Relaxed structures: I4/mmm WSi2(110) on P-3m1 Ti2O(0001)

3 cells of WSi2(110) on 7 of Ti2O(0001), with [3-3-1] along [5-4-10]; the film is strained by +0.1% and −0.6% in the plane and +0.2% along its normal. The learned potential PET-MAD placed the film on the substrate, for up to three pairs of terminations. DFT then relaxed up to 6 Å on each side of the interface, with the rest of the substrate held and the rest of the film rigid, and the same atoms of each slab alone.

The interface (21 O, 36 Si, 42 Ti and 18 W atoms), relaxed in r2SCAN+rVV10:
117
Lattice="-1.4741 7.6595 0 -5.8963 -5.1063 0 0 0 40.32" pbc="T T F"
O -4.423 -2.55 6.927
O -5.898 0.003 6.927
O -2.949 0.003 6.927
O -0.001 0.003 6.927
O -4.423 2.556 6.927
O -1.475 2.556 6.927
O -2.949 5.109 6.927
Ti -5.897 -3.401 7.814
Ti -4.423 -0.848 7.814
Ti -1.475 -0.848 7.814
Ti -5.897 1.705 7.814
Ti -2.949 1.705 7.814
Ti -4.423 4.258 7.814
Ti -1.475 4.258 7.814
Ti -5.896 -1.703 10.163
Ti -2.948 -1.703 10.163
Ti -4.422 0.85 10.163
Ti -1.474 0.85 10.163
Ti -5.896 3.403 10.163
Ti -2.948 3.403 10.163
Ti -1.474 5.956 10.163
O -4.422 -2.553 11.425
O -5.896 0 11.425
O -2.948 0 11.425
O 0 0 11.425
O -4.422 2.553 11.425
O -1.474 2.553 11.425
O -2.948 5.106 11.425
Ti -5.896 -3.404 12.722
Ti -4.422 -0.851 12.722
Ti -1.474 -0.851 12.722
Ti -5.896 1.702 12.722
Ti -2.948 1.702 12.722
Ti -4.422 4.255 12.722
Ti -1.474 4.255 12.722
Ti -5.897 -1.696 14.948
Ti -2.954 -1.699 14.946
Ti -4.428 0.855 14.945
Ti -1.476 0.862 14.944
Ti -5.898 3.414 14.944
Ti -2.947 3.408 14.945
Ti -1.472 5.961 14.946
O -5.896 -5.081 16.229
O -4.433 -2.547 16.247
O -5.889 0.005 16.243
O -2.966 0.003 16.23
O -4.424 2.561 16.233
O -1.475 2.567 16.242
O -2.941 5.105 16.224
Ti -1.478 -0.842 17.476
Ti -5.911 1.738 17.538
Ti -2.957 1.688 17.538
Ti -4.401 4.272 17.536
Ti -5.918 -3.388 17.572
Ti -4.417 -0.854 17.577
Ti -1.464 4.277 17.557
Ti -1.549 6.019 19.735
Ti -2.853 -1.655 19.779
Ti -1.489 0.735 19.771
Ti -4.564 0.926 19.789
Ti -2.935 3.276 19.764
Ti -5.807 3.515 19.772
Ti -5.894 -1.646 19.883
Si -1.46 -0.886 21.957
Si -6.319 0.771 22.025
Si -4.414 2.528 21.956
Si -3.505 -2.642 22.06
Si -1.988 1.766 22.061
W -5.456 -4.289 22.163
W -3.898 -0.075 22.161
W -2.433 4.271 22.165
Si -5.904 -1.739 22.34
Si -2.689 -0.467 24.337
Si -5.646 2.93 24.33
Si -3.69 4.646 24.339
W -4.655 -2.176 24.418
Si -5.149 0.393 24.352
Si -0.74 1.232 24.36
W -3.193 2.094 24.36
Si -1.244 3.804 24.419
W -1.717 6.346 24.372
W -5.402 -4.294 26.64
Si -1.466 -0.89 26.626
W -3.926 -0.039 26.641
Si -6.389 0.816 26.635
Si -1.971 1.662 26.636
Si -4.418 2.511 26.632
W -2.459 4.215 26.646
Si -3.436 -2.593 26.654
Si -5.891 -1.741 26.655
W -4.666 -2.167 28.907
Si -2.71 -0.462 28.907
Si -5.148 0.383 28.907
Si -0.726 1.234 28.907
W -3.192 2.088 28.907
Si -5.658 2.942 28.907
Si -1.236 3.793 28.907
Si -3.674 4.638 28.907
W -1.718 6.343 28.907
W -5.403 -4.292 31.111
W -3.929 -0.037 31.111
W -2.455 4.218 31.111
Si -3.438 -2.591 31.186
Si -5.894 -1.739 31.186
Si -1.472 -0.888 31.186
Si -6.386 0.813 31.186
Si -1.964 1.664 31.186
Si -4.42 2.516 31.186
W -4.666 -2.167 33.311
W -3.192 2.088 33.311
W -1.718 6.343 33.311
Si -2.728 -0.455 33.472
Si -5.136 0.381 33.473
Si -0.713 1.232 33.473
Si -5.676 2.949 33.472
Si -1.254 3.8 33.472
Si -3.661 4.636 33.473

The strained slab of I4/mmm WSi2(110) alone (36 Si and 18 W atoms), relaxed in r2SCAN+rVV10:
54
Lattice="-1.4741 7.6595 0 -5.8963 -5.1063 0 0 0 25.6" pbc="T T F"
Si -3.46 -2.559 7.088
Si -5.872 -1.723 7.088
Si -1.45 -0.872 7.088
Si -6.408 0.846 7.088
Si -1.986 1.697 7.088
Si -4.399 2.533 7.088
W -5.403 -4.268 7.232
W -3.929 -0.013 7.232
W -2.455 4.242 7.232
W -4.666 -2.141 9.415
Si -2.709 -0.436 9.367
Si -5.15 0.41 9.367
Si -0.728 1.261 9.367
W -3.192 2.115 9.415
Si -5.657 2.968 9.367
Si -1.235 3.82 9.367
Si -3.676 4.665 9.367
W -1.718 6.37 9.415
W -5.404 -4.268 11.663
Si -3.439 -2.566 11.656
Si -5.894 -1.716 11.655
Si -1.472 -0.865 11.655
W -3.93 -0.013 11.663
Si -6.388 0.838 11.656
Si -1.965 1.689 11.656
Si -4.42 2.54 11.655
W -2.455 4.242 11.663
W -4.667 -2.141 13.925
Si -2.711 -0.436 13.925
Si -5.149 0.409 13.925
Si -0.727 1.26 13.925
W -3.193 2.114 13.925
Si -5.659 2.968 13.925
Si -1.236 3.819 13.925
Si -3.675 4.664 13.925
W -1.719 6.369 13.925
W -5.404 -4.266 16.129
W -3.93 -0.011 16.129
W -2.456 4.244 16.129
Si -3.439 -2.565 16.204
Si -5.895 -1.713 16.204
Si -1.473 -0.862 16.204
Si -6.387 0.839 16.204
Si -1.965 1.69 16.204
Si -4.421 2.542 16.204
W -4.667 -2.141 18.329
W -3.193 2.114 18.329
W -1.719 6.369 18.329
Si -2.729 -0.429 18.49
Si -5.136 0.407 18.491
Si -0.714 1.258 18.491
Si -5.677 2.975 18.49
Si -1.255 3.826 18.49
Si -3.662 4.662 18.491
